Relaxed structures: I4/mmm Rb2HgO2(001) on P63/mmc InSe(0001)

5 cells of Rb2HgO2(001) on 6 of InSe(0001), with [010] along [11-20]; the film is strained by +2.4% and −1.5% in the plane and −0.1% along its normal. The learned potential PET-MAD placed the film on the substrate, for up to three pairs of terminations. DFT then relaxed up to 6 Å on each side of the interface, with the rest of the substrate held and the rest of the film rigid, and the same atoms of each slab alone.

The interface (15 Hg, 36 In, 30 O, 30 Rb and 36 Se atoms), relaxed in r2SCAN+rVV10:
147
Lattice="4.0256 0 0 0 20.9178 0 0 0 60.48" pbc="T T F"
Se 0.006 2.33 7.888
Se 2.019 5.816 7.888
Se 0.006 9.303 7.888
Se 2.019 12.789 7.888
Se 0.006 16.275 7.888
Se 2.019 19.762 7.888
In 2.019 1.17 9.157
In 0.006 4.656 9.157
In 2.019 8.142 9.157
In 0.006 11.629 9.157
In 2.019 15.115 9.157
In 0.006 18.601 9.157
In 2.013 1.162 11.955
In 0 4.648 11.955
In 2.013 8.135 11.955
In 0 11.621 11.955
In 2.013 15.107 11.955
In 0 18.594 11.955
Se 0 2.324 13.223
Se 2.013 5.811 13.223
Se 0 9.297 13.223
Se 2.013 12.783 13.223
Se 0 16.269 13.223
Se 2.013 19.756 13.223
Se 2.013 1.162 16.352
Se 0 4.648 16.352
Se 2.013 8.135 16.352
Se 0 11.621 16.352
Se 2.013 15.107 16.352
Se 0 18.594 16.352
In 0 2.324 17.619
In 2.013 5.811 17.619
In 0 9.297 17.619
In 2.013 12.783 17.619
In 0 16.269 17.619
In 2.013 19.756 17.619
In 0 2.324 20.411
In 2.013 5.811 20.411
In 0 9.297 20.411
In 2.013 12.783 20.411
In 0 16.269 20.411
In 2.013 19.756 20.411
Se 2.013 1.162 21.678
Se 0 4.648 21.678
Se 2.013 8.135 21.678
Se 0 11.621 21.678
Se 2.013 15.107 21.678
Se 0 18.594 21.678
Se 0 2.324 24.807
Se 2.013 5.811 24.807
Se 0 9.297 24.807
Se 2.013 12.783 24.807
Se 0 16.269 24.807
Se 2.013 19.756 24.807
In 2.013 1.163 26.07
In 0 4.651 26.075
In 2.013 8.133 26.074
In 0 11.621 26.065
In 2.013 15.105 26.063
In 0 18.598 26.066
In 2.013 15.084 28.845
In 2.013 1.157 28.859
In 0.001 4.663 28.871
In 2.014 8.119 28.866
In 0 11.623 28.852
In 0 18.611 28.853
Se 0.001 2.318 30.126
Se 0.001 9.301 30.127
Se 2.013 12.776 30.147
Se 0 16.268 30.085
Se 2.013 19.756 30.149
Se 2.013 5.807 30.178
Rb 4.02 12.048 33.411
Rb 4.018 20.457 33.406
Rb 4.018 3.719 33.475
Rb 4.019 7.864 33.469
Rb 4.018 16.253 33.589
O 2.006 1.62 33.919
O 2.006 5.794 33.942
O 2.008 9.966 33.92
O 2.007 14.132 33.939
O 2.007 18.378 33.94
Hg 2.003 1.603 35.881
Hg 2.003 5.787 35.903
Hg 2.004 9.969 35.882
Hg 2.003 14.128 35.9
Hg 2.003 18.366 35.9
O 2 1.595 37.85
O 2 5.78 37.871
O 2 9.966 37.851
O 2 14.143 37.868
O 2 18.336 37.868
Rb 4.013 3.69 38.253
Rb 4.013 7.874 38.253
Rb 4.013 12.057 38.253
Rb 4.013 16.241 38.253
Rb 4.013 20.424 38.253
Rb 2.001 1.598 40.612
Rb 2.001 5.782 40.612
Rb 2.001 9.965 40.612
Rb 2.001 14.149 40.612
Rb 2.001 18.332 40.612
O 4.014 3.69 41.01
O 4.014 7.874 41.01
O 4.014 12.057 41.01
O 4.014 16.241 41.01
O 4.014 20.424 41.01
Hg 4.013 3.69 42.995
Hg 4.013 7.874 42.995
Hg 4.013 12.057 42.995
Hg 4.013 16.241 42.995
Hg 4.013 20.424 42.995
O 4.014 3.69 44.979
O 4.014 7.873 44.979
O 4.014 12.057 44.979
O 4.014 16.241 44.979
O 4.014 20.424 44.979
Rb 2.001 1.598 45.378
Rb 2.001 5.782 45.378
Rb 2.001 9.965 45.378
Rb 2.001 14.149 45.378
Rb 2.001 18.332 45.378
Rb 4.013 3.69 47.736
Rb 4.013 7.874 47.736
Rb 4.013 12.057 47.736
Rb 4.013 16.241 47.736
Rb 4.013 20.424 47.736
O 2.001 1.598 48.135
O 2.001 5.782 48.135
O 2.001 9.965 48.135
O 2.001 14.149 48.135
O 2.001 18.332 48.135
Hg 2.003 1.601 50.103
Hg 2.003 5.785 50.103
Hg 2.003 9.968 50.103
Hg 2.003 14.152 50.103
Hg 2.003 18.335 50.103
O 2.007 1.603 52.073
O 2.007 5.786 52.073
O 2.007 9.97 52.073
O 2.007 14.153 52.073
O 2.007 18.337 52.073
Rb 4.017 3.693 52.545
Rb 4.017 7.877 52.545
Rb 4.017 12.06 52.545
Rb 4.017 16.244 52.545
Rb 4.017 20.427 52.545

The strained slab of I4/mmm Rb2HgO2(001) alone (15 Hg, 30 O and 30 Rb atoms), relaxed in r2SCAN+rVV10:
75
Lattice="4.0256 0 0 0 20.9178 0 0 0 33.6" pbc="T T F"
Rb 4.022 3.695 7.31
Rb 4.023 7.878 7.31
Rb 4.023 12.061 7.309
Rb 4.023 16.245 7.311
Rb 4.022 20.429 7.31
O 2.011 1.606 7.729
O 2.011 5.79 7.729
O 2.012 9.973 7.728
O 2.012 14.156 7.729
O 2.011 18.34 7.729
Hg 2.005 1.598 9.696
Hg 2.005 5.782 9.696
Hg 2.006 9.965 9.696
Hg 2.005 14.148 9.696
Hg 2.005 18.332 9.697
O 1.999 1.591 11.664
O 1.999 5.774 11.664
O 1.999 9.958 11.663
O 1.999 14.141 11.664
O 1.999 18.325 11.664
Rb 4.013 3.683 12.072
Rb 4.013 7.866 12.072
Rb 4.013 12.05 12.072
Rb 4.013 16.233 12.072
Rb 4.013 20.417 12.072
Rb 2.001 1.591 14.43
Rb 2.001 5.775 14.43
Rb 2.001 9.958 14.43
Rb 2.001 14.142 14.43
Rb 2.001 18.325 14.43
O 4.013 3.683 14.828
O 4.013 7.866 14.828
O 4.013 12.05 14.828
O 4.013 16.233 14.828
O 4.013 20.417 14.828
Hg 4.013 3.683 16.813
Hg 4.013 7.866 16.813
Hg 4.013 12.05 16.813
Hg 4.013 16.233 16.813
Hg 4.013 20.417 16.813
O 4.013 3.683 18.797
O 4.013 7.866 18.797
O 4.013 12.05 18.797
O 4.013 16.233 18.797
O 4.013 20.417 18.797
Rb 2.001 1.591 19.196
Rb 2.001 5.774 19.196
Rb 2.001 9.958 19.196
Rb 2.001 14.142 19.196
Rb 2.001 18.325 19.196
Rb 4.013 3.683 21.554
Rb 4.013 7.866 21.554
Rb 4.013 12.05 21.554
Rb 4.013 16.233 21.554
Rb 4.013 20.417 21.554
O 2.001 1.591 21.952
O 2.001 5.774 21.952
O 2.001 9.958 21.952
O 2.001 14.142 21.952
O 2.001 18.325 21.952
Hg 2.003 1.594 23.921
Hg 2.003 5.777 23.921
Hg 2.003 9.961 23.921
Hg 2.003 14.144 23.921
Hg 2.003 18.328 23.921
O 2.007 1.595 25.891
O 2.007 5.779 25.891
O 2.007 9.963 25.891
O 2.007 14.146 25.891
O 2.007 18.33 25.891
Rb 4.017 3.686 26.363
Rb 4.017 7.869 26.363
Rb 4.017 12.053 26.363
Rb 4.017 16.236 26.363
Rb 4.017 20.42 26.363
